Relaxed surfaces of Y3Ni3Cu (Cmcm)

Miller indices refer to the conventional cell with roughly a = 4.1 Å, b = 9.9 Å, c = 13.1 Å. A slab's termination, or an adsorbate's site, needn't be the most stable one. Unless it was free, the lattice is the bulk crystal's, which may come from another functional.

A (021) slab with O added as an adsorbate (Cu16Ni48OY48), relaxed in HSE06+D4 with the first 66 atoms held:
113
Lattice="8.1516 0 0 0 27.7118 0 0 0 24.4402" pbc="T T F"
Y 2.038 5.822 6.742
Y 6.114 5.822 6.742
Y 0 19.681 6.714
Y 4.076 19.681 6.714
Cu 0 27.589 6.752
Cu 4.076 27.589 6.752
Y 2.038 10.698 7.647
Y 6.114 10.698 7.647
Y 0 24.623 7.631
Y 4.076 24.623 7.631
Y 2.038 2.081 7.65
Y 6.114 2.081 7.65
Y 0 15.986 7.689
Y 4.076 15.986 7.689
Ni 2.038 26.869 7.706
Ni 6.114 26.869 7.706
Ni 0 13.041 7.775
Ni 4.076 13.041 7.775
Ni 2.038 18.042 7.923
Ni 6.114 18.042 7.923
Ni 0 4.185 7.968
Ni 4.076 4.185 7.968
Ni 0 6.613 8.361
Ni 4.076 6.613 8.361
Ni 2.038 20.478 8.353
Ni 6.114 20.478 8.353
Cu 2.038 7.863 8.77
Cu 6.114 7.863 8.77
Cu 0 21.719 8.769
Cu 4.076 21.719 8.769
Ni 0 9.126 8.968
Ni 4.076 9.126 8.968
Ni 2.038 22.985 8.969
Ni 6.114 22.985 8.969
Ni 0 11.529 9.47
Ni 4.076 11.529 9.47
Y 2.038 13.702 9.476
Y 6.114 13.702 9.476
Ni 2.038 25.363 9.496
Ni 6.114 25.363 9.496
Y 0 27.549 9.538
Y 4.076 27.549 9.538
Ni 2.038 16.405 9.735
Ni 6.114 16.405 9.735
Ni 0 2.546 9.801
Ni 4.076 2.546 9.801
Y 2.038 4.677 9.788
Y 6.114 4.677 9.788
Y 0 18.592 9.759
Y 4.076 18.592 9.759
Y 2.038 10.051 10.904
Y 6.114 10.051 10.904
Cu 0 15.592 10.944
Cu 4.076 15.592 10.944
Y 0 23.893 10.885
Y 4.076 23.893 10.885
Cu 2.038 1.706 10.996
Cu 6.114 1.706 10.996
Y 0 7.247 11.036
Y 4.076 7.247 11.036
Y 2.038 21.117 11.056
Y 6.114 21.117 11.056
Ni 2.038 14.752 12.139
Ni 6.114 14.752 12.139
Ni 0 0.893 12.205
Ni 4.076 0.893 12.205
Y 0 12.608 12.136
Y 4.076 12.608 12.137
Y 2.078 26.361 12.248
Y 6.074 26.362 12.247
Ni 0 19.583 12.345
Ni 4.076 19.581 12.335
Y 0 3.545 12.437
Y 4.076 3.55 12.431
Ni 2.037 5.7 12.398
Ni 6.115 5.7 12.398
Y 2.041 17.425 12.368
Y 6.11 17.425 12.368
Ni 2.038 8.112 12.902
Ni 6.114 8.112 12.902
Ni 0 21.984 12.895
Ni 4.076 21.962 12.892
Cu 0 9.4 13.143
Cu 4.076 9.4 13.143
Cu 2.06 23.291 13.14
Cu 6.091 23.29 13.141
Ni 0 24.556 13.374
Ni 2.038 10.679 13.536
Ni 6.114 10.679 13.536
Ni 4.076 24.599 13.545
Ni 0 27.013 13.905
Ni 2.038 13.092 13.963
Ni 6.114 13.092 13.963
Ni 4.076 27.022 14.036
Ni 2.04 4.181 14.15
Ni 6.111 4.181 14.15
Y 2.045 1.294 14.249
Y 6.106 1.294 14.249
Y 0 6.539 14.243
Y 4.076 6.538 14.244
Y 0 15.193 14.238
Y 4.076 15.193 14.241
Ni 0 18.05 14.17
Ni 4.076 18.058 14.175
Y 2.027 20.296 14.238
Y 6.124 20.296 14.238
Y 0 11.438 15.161
Y 4.076 11.438 15.161
Cu 2.038 17.341 15.249
Cu 6.114 17.341 15.249
Y 1.705 25.207 15.455
Y 6.445 25.208 15.453
O 8.151 24.903 16.496
